Relaxed structures: BaInAlTe4

In BaInAlTe4, every Ba atom was replaced by Ca or Sr. Each began in the structure of BaInAlTe4, and the atoms and the lattice relaxed within its symmetry.

BaInAlTe4 (P4/nbm), relaxed in r2SCANh+SOC:
{"group": "P4/nbm", "origin": 2, "cell": {"a": 8.697, "c": 7.047}, "sites": [["Al", "2c", 0.25, 0.75, 0], ["Ba", "2a", 0.25, 0.25, 0], ["In", "2d", 0.25, 0.75, 0.5], ["Te", "8m", 0.0812, 0.5812, 0.2333]]}

CaInAlTe4 (P4/nbm), relaxed in PBEsol:
{"group": "P4/nbm", "origin": 2, "cell": {"a": 8.021, "c": 6.958}, "sites": [["Al", "2c", 0.25, 0.75, 0], ["Ca", "2a", 0.25, 0.25, 0], ["In", "2d", 0.25, 0.75, 0.5], ["Te", "8m", 0.0648, 0.5648, 0.2301]]}

CaInAlTe4 (P4/nbm), relaxed in r2SCANh+SOC:
{"group": "P4/nbm", "origin": 2, "cell": {"a": 8.192, "c": 7.039}, "sites": [["Al", "2c", 0.25, 0.75, 0], ["Ca", "2a", 0.25, 0.25, 0], ["In", "2d", 0.25, 0.75, 0.5], ["Te", "8m", 0.0708, 0.5708, 0.2301]]}

SrInAlTe4 (P4/nbm), relaxed in r2SCAN:
{"group": "P4/nbm", "origin": 2, "cell": {"a": 8.43, "c": 7.053}, "sites": [["Al", "2c", 0.25, 0.75, 0], ["In", "2d", 0.25, 0.75, 0.5], ["Sr", "2a", 0.25, 0.25, 0], ["Te", "8m", 0.0752, 0.5752, 0.2315]]}

SrInAlTe4 (P4/nbm), relaxed in r2SCANh+SOC:
{"group": "P4/nbm", "origin": 2, "cell": {"a": 8.418, "c": 7.043}, "sites": [["Al", "2c", 0.25, 0.75, 0], ["In", "2d", 0.25, 0.75, 0.5], ["Sr", "2a", 0.25, 0.25, 0], ["Te", "8m", 0.0756, 0.5756, 0.2319]]}

SrInAlTe4 (P4/nbm), held on the lattice of BaInAlTe4, relaxed in r2SCAN:
{"group": "P4/nbm", "origin": 2, "cell": {"a": 8.709, "c": 7.056}, "sites": [["Al", "2c", 0.25, 0.75, 0], ["In", "2d", 0.25, 0.75, 0.5], ["Sr", "2a", 0.25, 0.25, 0], ["Te", "8m", 0.0797, 0.5797, 0.2296]]}

SrInAlTe4 (P4/nbm), held on the lattice of BaInAlTe4, relaxed in PBEsol:
{"group": "P4/nbm", "origin": 2, "cell": {"a": 8.512, "c": 6.954}, "sites": [["Al", "2c", 0.25, 0.75, 0], ["In", "2d", 0.25, 0.75, 0.5], ["Sr", "2a", 0.25, 0.25, 0], ["Te", "8m", 0.0744, 0.5744, 0.2296]]}

SrInAlTe4 (P4/nbm), held on the lattice of BaInAlTe4, relaxed in r2SCANh+SOC:
{"group": "P4/nbm", "origin": 2, "cell": {"a": 8.697, "c": 7.046}, "sites": [["Al", "2c", 0.25, 0.75, 0], ["In", "2d", 0.25, 0.75, 0.5], ["Sr", "2a", 0.25, 0.25, 0], ["Te", "8m", 0.0801, 0.5801, 0.23]]}
